Relaxed structures: F-43m ZnSe(110) on Fddd Sc2Se3(001)

2 cells of ZnSe(110) on 1 of Sc2Se3(001), with [1-12] along [110]; the film is strained by −3.7% and −4.0% in the plane and +3.2% along its normal. The learned potential PET-MAD placed the film on the substrate, for up to three pairs of terminations. DFT then relaxed up to 6 Å on each side of the interface, with the rest of the substrate held and the rest of the film rigid, and the same atoms of each slab alone.

The interface (16 Sc, 44 Se and 20 Zn atoms), relaxed in r2SCAN+rVV10:
80
Lattice="6.6451 0 0 2.197 6.2713 0 0 0 56" pbc="T T F"
Se 2.344 1.654 7.09
Se 6.494 4.615 7.087
Sc 4.418 3.141 7.461
Sc 7.741 3.138 8.946
Sc 3.322 0.005 8.956
Se 5.552 1.521 9.096
Se 3.286 4.755 9.098
Se 2.226 1.606 10.906
Se 6.619 4.666 10.906
Sc 4.42 3.136 10.998
Se 5.53 1.603 12.878
Sc 1.099 3.136 12.854
Se 3.312 4.668 12.878
Sc 0 0 14.737
Se 2.2 1.583 14.764
Sc 4.421 3.136 14.791
Se 6.643 4.688 14.764
Se 5.566 1.554 16.651
Sc 1.099 3.136 16.674
Se 3.276 4.718 16.651
Sc 0 0 18.605
Se 2.178 1.582 18.628
Se 6.664 4.689 18.628
Sc 3.322 0 20.488
Se 5.544 1.552 20.515
Sc 1.099 3.136 20.542
Se 3.298 4.719 20.515
Sc 0 0 22.425
Se 2.213 1.532 22.402
Se 6.629 4.739 22.402
Sc 3.332 0.005 24.331
Se 5.533 1.537 24.367
Se 3.323 4.731 24.359
Se 2.232 1.572 26.226
Sc 4.427 3.16 26.241
Se 6.625 4.706 26.228
Sc 2.222 6.267 26.262
Sc 3.326 0.003 28.074
Se 5.474 1.539 28.088
Se 3.312 4.691 28.131
Se 2.139 1.445 30.123
Se 6.499 4.684 30.124
Zn 6.516 2.27 30.163
Zn 4.149 5.296 30.458
Se 5.43 1.502 32.222
Zn 3.108 2.103 32.23
Zn 7.433 5.384 32.233
Se 3.033 4.511 32.36
Se 2.045 1.436 34.316
Zn 6.413 2.199 34.326
Se 6.447 4.601 34.316
Zn 4.166 5.317 34.342
Se 5.35 1.446 36.383
Zn 3.075 2.189 36.383
Se 3.126 4.581 36.383
Zn 7.496 5.325 36.383
Se 2.027 1.446 38.442
Zn 6.397 2.189 38.441
Se 6.448 4.581 38.442
Zn 4.173 5.325 38.441
Se 5.35 1.446 40.501
Zn 3.075 2.189 40.5
Se 3.126 4.581 40.501
Zn 7.496 5.325 40.5
Se 2.027 1.446 42.56
Zn 6.397 2.189 42.559
Se 6.448 4.581 42.56
Zn 4.173 5.325 42.559
Se 5.381 1.461 44.648
Zn 3.101 2.2 44.58
Se 3.157 4.597 44.648
Zn 7.522 5.335 44.58
Se 2.038 1.443 46.628
Se 6.459 4.579 46.628
Zn 6.392 2.175 46.782
Zn 4.168 5.311 46.782
Zn 3.431 2.431 48.268
Zn 7.852 5.566 48.268
Se 5.489 1.534 48.944
Se 3.265 4.669 48.944

The strained slab of F-43m ZnSe(110) alone (20 Se and 20 Zn atoms), relaxed in r2SCAN+rVV10:
40
Lattice="6.6451 0 0 2.197 6.2713 0 0 0 32" pbc="T T F"
Se 2.159 1.54 6.531
Se 6.58 4.675 6.533
Zn 6.746 2.436 7.208
Zn 4.52 5.572 7.207
Zn 3.062 2.182 8.686
Zn 7.483 5.319 8.687
Se 5.352 1.45 8.846
Se 3.129 4.585 8.844
Se 2.054 1.47 10.823
Se 6.474 4.605 10.823
Zn 6.419 2.211 10.888
Zn 4.195 5.344 10.888
Se 5.349 1.457 12.909
Zn 3.075 2.2 12.908
Se 3.126 4.592 12.909
Zn 7.496 5.336 12.908
Se 2.027 1.457 14.968
Zn 6.397 2.2 14.967
Se 6.448 4.592 14.968
Zn 4.173 5.336 14.967
Se 5.349 1.457 17.026
Zn 3.075 2.2 17.026
Se 3.126 4.592 17.026
Zn 7.496 5.336 17.026
Se 2.027 1.457 19.085
Zn 6.397 2.2 19.085
Se 6.448 4.592 19.085
Zn 4.173 5.336 19.085
Zn 3.101 2.211 21.105
Zn 7.522 5.346 21.105
Se 5.381 1.472 21.173
Se 3.157 4.608 21.173
Se 2.038 1.454 23.154
Se 6.459 4.59 23.154
Zn 6.392 2.186 23.308
Zn 4.168 5.322 23.308
Zn 3.43 2.442 24.794
Zn 7.851 5.577 24.794
Se 5.489 1.545 25.469
Se 3.265 4.68 25.469
